Relaxed crystal structures

NaLiBeF4 (Pnma), relaxed in r2SCAN:
{"group": "Pnma", "cell": {"a": 10.69, "b": 6.13, "c": 4.594}, "sites": [["Na", "4c", 0.2265, 0.25, 0.4682], ["Li", "4a", 0, 0, 0], ["Be", "4c", 0.4216, 0.25, 0.9], ["F", "4c", 0.0535, 0.25, 0.7496], ["F", "4c", 0.4241, 0.25, 0.2329], ["F", "8d", 0.1443, 0.5464, 0.2681]]}

Li4F3 (R-3m), relaxed in r2SCAN:
{"group": "R-3m", "cell": {"a": 2.832, "c": 28.951}, "sites": [["Li", "6c", 0, 0, 0.1197], ["Li", "6c", 0, 0, 0.3731], ["F", "3a", 0, 0, 0], ["F", "6c", 0, 0, 0.2538]]}

Li4F3 (P4/mmm), relaxed in r2SCAN:
{"group": "P4/mmm", "cell": {"a": 2.83, "c": 8.606}, "sites": [["Li", "1a", 0, 0, 0], ["Li", "1b", 0, 0, 0.5], ["Li", "2h", 0.5, 0.5, 0.2708], ["F", "2g", 0, 0, 0.2674], ["F", "1d", 0.5, 0.5, 0.5]]}

Li4F3 (P4/nmm), relaxed in r2SCAN:
{"group": "P4/nmm", "origin": 2, "cell": {"a": 3.899, "c": 10.034}, "sites": [["Li", "2c", 0.25, 0.25, 0.0058], ["Li", "2c", 0.25, 0.25, 0.5734], ["Li", "4f", 0.75, 0.25, 0.2065], ["F", "2a", 0.75, 0.25, 0], ["F", "2c", 0.25, 0.25, 0.193], ["F", "2c", 0.25, 0.25, 0.7717]]}

Na4F3 (R-3m), relaxed in r2SCAN:
{"group": "R-3m", "cell": {"a": 3.294, "c": 33.576}, "sites": [["Na", "6c", 0, 0, 0.1186], ["Na", "6c", 0, 0, 0.3724], ["F", "3a", 0, 0, 0], ["F", "6c", 0, 0, 0.255]]}
